Relaxed crystal structures

LaV3O9 (P21/m), relaxed in r2SCAN+D4:
{"group": "P2_1/m", "cell": {"a": 4.929, "b": 9.464, "c": 7.429, "beta": 100.71}, "sites": [["La", "2e", 0.0793, 0.25, 0.0024], ["V", "2e", 0.7428, 0.25, 0.3527], ["V", "4f", 0.4488, 0.5723, 0.3011], ["O", "2e", 0.0754, 0.25, 0.3581], ["O", "2e", 0.6188, 0.25, 0.128], ["O", "2e", 0.7126, 0.25, 0.7245], ["O", "4f", 0.2267, 0.0094, 0.1425], ["O", "4f", 0.2735, 0.1095, 0.7792], ["O", "4f", 0.3815, 0.5917, 0.5573]]}

Ag2V4O11 (C2/m), relaxed in r2SCAN+D4:
{"group": "C2/m", "cell": {"a": 15.166, "b": 3.543, "c": 9.387, "beta": 127.35}, "sites": [["Ag", "4i", 0.115, 0, 0.721], ["V", "4i", 0.1471, 0, 0.1493], ["V", "4i", 0.3667, 0, 0.5799], ["O", "2a", 0, 0, 0], ["O", "4i", 0.1652, 0, 0.4086], ["O", "4i", 0.1788, 0, 0.0153], ["O", "4i", 0.3198, 0, 0.3594], ["O", "4i", 0.3456, 0, 0.7824], ["O", "4i", 0.4991, 0, 0.3074]]}

Li2V4O11 (C2/m), relaxed in r2SCAN+D4:
{"group": "C2/m", "cell": {"a": 14.823, "b": 3.472, "c": 8.894, "beta": 124.56}, "sites": [["Li", "4i", 0.1149, 0, 0.7293], ["V", "4i", 0.1455, 0, 0.1344], ["V", "4i", 0.3654, 0, 0.5626], ["O", "2a", 0, 0, 0], ["O", "4i", 0.1671, 0, 0.4177], ["O", "4i", 0.1684, 0, -0.02], ["O", "4i", 0.3164, 0, 0.3349], ["O", "4i", 0.3465, 0, 0.7896], ["O", "4i", 0.503, 0, 0.3346]]}

Li2V4O11 (C2), relaxed in r2SCAN+D4:
{"group": "C2", "cell": {"a": 15.341, "b": 3.545, "c": 8.689, "beta": 125.8}, "sites": [["Li", "4c", 0.1392, 0.67, 0.8223], ["V", "4c", 0.1427, 0.176, 0.1312], ["V", "4c", 0.3588, 0.1584, 0.5611], ["O", "2a", 0, 0.1533, 0], ["O", "4c", 0.1708, 0.1584, 0.414], ["O", "4c", 0.1608, 0.1711, 0.9638], ["O", "4c", 0.3058, 0.1565, 0.3245], ["O", "4c", 0.3507, 0.1595, 0.8024], ["O", "4c", 0.5139, 0.16, 0.332]]}

Zn2V2O7 (C2/c), relaxed in r2SCAN+D4:
{"group": "C2/c", "cell": {"a": 7.365, "b": 8.248, "c": 10.079, "beta": 111.61}, "sites": [["Zn", "8f", 0.1819, 0.073, 0.4804], ["V", "8f", 0.2482, 0.2525, 0.7945], ["O", "4e", 0, 0.6959, 0.25], ["O", "8f", 0.1107, 0.0941, 0.106], ["O", "8f", 0.2105, 0.2712, 0.3612], ["O", "8f", 0.2055, 0.4176, 0.111]]}

LuVO4 (I41/amd), relaxed in r2SCAN+D4:
{"group": "I4_1/amd", "origin": 2, "cell": {"a": 6.998, "c": 6.206}, "sites": [["Lu", "4a", 0, 0.75, 0.125], ["V", "4b", 0, 0.25, 0.375], ["O", "16h", 0, 0.0629, 0.1995]]}

AgV3O8 (P21/m), relaxed in r2SCAN+D4:
{"group": "P2_1/m", "cell": {"a": 7.129, "b": 3.55, "c": 12.132, "beta": 107.21}, "sites": [["Ag", "2e", 0.1916, 0.25, 0.186], ["V", "2e", 0.6865, 0.25, 0.0424], ["V", "2e", 0.7412, 0.25, 0.3067], ["V", "2e", 0.8755, 0.25, 0.5748], ["O", "2e", 0.0493, 0.25, 0.4301], ["O", "2e", 0.174, 0.25, 0.6746], ["O", "2e", 0.3969, 0.25, 0.9583], ["O", "2e", 0.5242, 0.25, 0.218], ["O", "2e", 0.6856, 0.25, 0.4451], ["O", "2e", 0.7698, 0.25, 0.6754], ["O", "2e", 0.8062, 0.25, 0.9477], ["O", "2e", 0.8613, 0.25, 0.1755]]}
